Relaxed structures from a DFT study of RuF adsorbed on Ru(0001)

They can include metastable forms and reference structures, such as a clean host or a free molecule. Learned potentials proposed many of the starting structures, and made any amorphous part.

A slab (FRu65), relaxed in rev-vdW-DF2 with the first 32 atoms held:
66
Lattice="10.8425 0 0 -5.4212 9.3898 0 0 0 22.5" pbc="T T F"
Ru 0 1.565 6
Ru 2.711 1.565 6
Ru 5.421 1.565 6
Ru 8.132 1.565 6
Ru -1.355 3.912 6
Ru 1.355 3.912 6
Ru 4.066 3.912 6
Ru 6.777 3.912 6
Ru -2.711 6.26 6
Ru 0 6.26 6
Ru 2.711 6.26 6
Ru 5.421 6.26 6
Ru -4.066 8.607 6
Ru -1.355 8.607 6
Ru 1.355 8.607 6
Ru 4.066 8.607 6
Ru 1.355 0.783 8.138
Ru 4.066 0.783 8.138
Ru 6.777 0.783 8.138
Ru 9.487 0.783 8.138
Ru 0 3.13 8.138
Ru 2.711 3.13 8.138
Ru 5.421 3.13 8.138
Ru 8.132 3.13 8.138
Ru -1.355 5.477 8.138
Ru 1.355 5.477 8.138
Ru 4.066 5.477 8.138
Ru 6.777 5.477 8.138
Ru -2.711 7.825 8.138
Ru 0 7.825 8.138
Ru 2.711 7.825 8.138
Ru 5.421 7.825 8.138
Ru 0.003 1.563 10.266
Ru 2.717 1.564 10.267
Ru 5.426 1.562 10.263
Ru 8.133 1.562 10.268
Ru -1.352 3.913 10.268
Ru 1.363 3.908 10.268
Ru 4.071 3.91 10.265
Ru 6.783 3.909 10.262
Ru -2.706 6.257 10.263
Ru 0.012 6.261 10.279
Ru 2.711 6.26 10.28
Ru 5.426 6.257 10.265
Ru -4.062 8.602 10.267
Ru -1.349 8.604 10.266
Ru 1.36 8.597 10.279
Ru 4.073 8.603 10.268
Ru 1.359 0.78 12.325
Ru 4.066 0.785 12.333
Ru 6.775 0.758 12.339
Ru 9.483 0.787 12.333
Ru -0.006 3.131 12.333
Ru 2.717 3.127 12.336
Ru -1.335 5.491 12.34
Ru 1.356 5.467 12.332
Ru 4.053 5.485 12.341
Ru -2.713 7.824 12.333
Ru -0.001 7.826 12.334
Ru 2.72 7.829 12.332
Ru 5.427 7.821 12.336
Ru 5.325 3.069 12.388
Ru 8.228 3.074 12.386
Ru 6.781 5.591 12.387
Ru 6.775 3.913 14.087
F 6.788 3.904 15.955

A slab (FRu65), relaxed in rev-vdW-DF2 with the first 32 atoms held:
66
Lattice="10.8425 0 0 -5.4212 9.3898 0 0 0 22.5" pbc="T T F"
Ru 0 1.565 6
Ru 2.711 1.565 6
Ru 5.421 1.565 6
Ru 8.132 1.565 6
Ru -1.355 3.912 6
Ru 1.355 3.912 6
Ru 4.066 3.912 6
Ru 6.777 3.912 6
Ru -2.711 6.26 6
Ru 0 6.26 6
Ru 2.711 6.26 6
Ru 5.421 6.26 6
Ru -4.066 8.607 6
Ru -1.355 8.607 6
Ru 1.355 8.607 6
Ru 4.066 8.607 6
Ru 1.355 0.783 8.138
Ru 4.066 0.783 8.138
Ru 6.777 0.783 8.138
Ru 9.487 0.783 8.138
Ru 0 3.13 8.138
Ru 2.711 3.13 8.138
Ru 5.421 3.13 8.138
Ru 8.132 3.13 8.138
Ru -1.355 5.477 8.138
Ru 1.355 5.477 8.138
Ru 4.066 5.477 8.138
Ru 6.777 5.477 8.138
Ru -2.711 7.825 8.138
Ru 0 7.825 8.138
Ru 2.711 7.825 8.138
Ru 5.421 7.825 8.138
Ru -1.336 3.92 10.234
Ru 4.059 3.916 10.237
Ru 1.359 8.586 10.234
Ru 0.002 1.565 10.273
Ru 2.718 1.564 10.274
Ru 5.435 1.565 10.268
Ru 8.126 1.569 10.268
Ru 1.362 3.907 10.273
Ru 6.784 3.901 10.268
Ru -2.706 6.251 10.271
Ru 0.002 6.259 10.269
Ru 2.719 6.257 10.273
Ru 5.426 6.254 10.274
Ru -4.06 8.604 10.271
Ru -1.345 8.608 10.271
Ru 4.066 8.606 10.273
Ru 1.354 0.783 12.329
Ru 4.053 0.77 12.346
Ru 9.497 0.777 12.339
Ru -0.011 3.128 12.325
Ru 2.73 3.131 12.327
Ru -1.359 5.465 12.326
Ru 1.354 5.478 12.328
Ru 4.075 5.46 12.327
Ru 6.781 5.495 12.346
Ru -2.709 7.824 12.327
Ru 0.009 7.834 12.326
Ru 2.707 7.836 12.325
Ru 5.42 7.826 12.329
Ru 6.765 0.681 12.432
Ru 5.346 3.173 12.427
Ru 8.214 3.19 12.432
Ru 6.803 2.332 14.154
F 6.786 2.34 16.021

A slab (FRu65), relaxed in rev-vdW-DF2 with the first 32 atoms held:
66
Lattice="10.8425 0 0 -5.4212 9.3898 0 0 0 22.5" pbc="T T F"
Ru 0 1.565 6
Ru 2.711 1.565 6
Ru 5.421 1.565 6
Ru 8.132 1.565 6
Ru -1.355 3.912 6
Ru 1.355 3.912 6
Ru 4.066 3.912 6
Ru 6.777 3.912 6
Ru -2.711 6.26 6
Ru 0 6.26 6
Ru 2.711 6.26 6
Ru 5.421 6.26 6
Ru -4.066 8.607 6
Ru -1.355 8.607 6
Ru 1.355 8.607 6
Ru 4.066 8.607 6
Ru 1.355 0.783 8.138
Ru 4.066 0.783 8.138
Ru 6.777 0.783 8.138
Ru 9.487 0.783 8.138
Ru 0 3.13 8.138
Ru 2.711 3.13 8.138
Ru 5.421 3.13 8.138
Ru 8.132 3.13 8.138
Ru -1.355 5.477 8.138
Ru 1.355 5.477 8.138
Ru 4.066 5.477 8.138
Ru 6.777 5.477 8.138
Ru -2.711 7.825 8.138
Ru 0 7.825 8.138
Ru 2.711 7.825 8.138
Ru 5.421 7.825 8.138
Ru 0.006 1.561 10.266
Ru 2.716 1.554 10.28
Ru 5.428 1.561 10.268
Ru 8.136 1.56 10.267
Ru -1.349 3.912 10.267
Ru 1.36 3.909 10.263
Ru 4.067 3.91 10.268
Ru 6.78 3.91 10.266
Ru -2.703 6.256 10.268
Ru 0.005 6.257 10.265
Ru 2.717 6.256 10.262
Ru 5.424 6.261 10.268
Ru -4.054 8.608 10.28
Ru -1.355 8.607 10.28
Ru 1.36 8.604 10.265
Ru 4.071 8.605 10.263
Ru 1.354 0.783 12.334
Ru 4.075 0.786 12.333
Ru 6.782 0.779 12.336
Ru 9.484 0.781 12.333
Ru 0 3.133 12.333
Ru 2.709 3.105 12.34
Ru 5.417 3.135 12.333
Ru 8.136 3.128 12.326
Ru -1.349 5.474 12.336
Ru 6.771 5.479 12.333
Ru -2.71 7.815 12.333
Ru -0.012 7.832 12.341
Ru 5.442 7.839 12.34
Ru 1.259 5.417 12.388
Ru 4.162 5.422 12.386
Ru 2.715 7.939 12.388
Ru 2.708 6.261 14.087
F 2.721 6.255 15.956
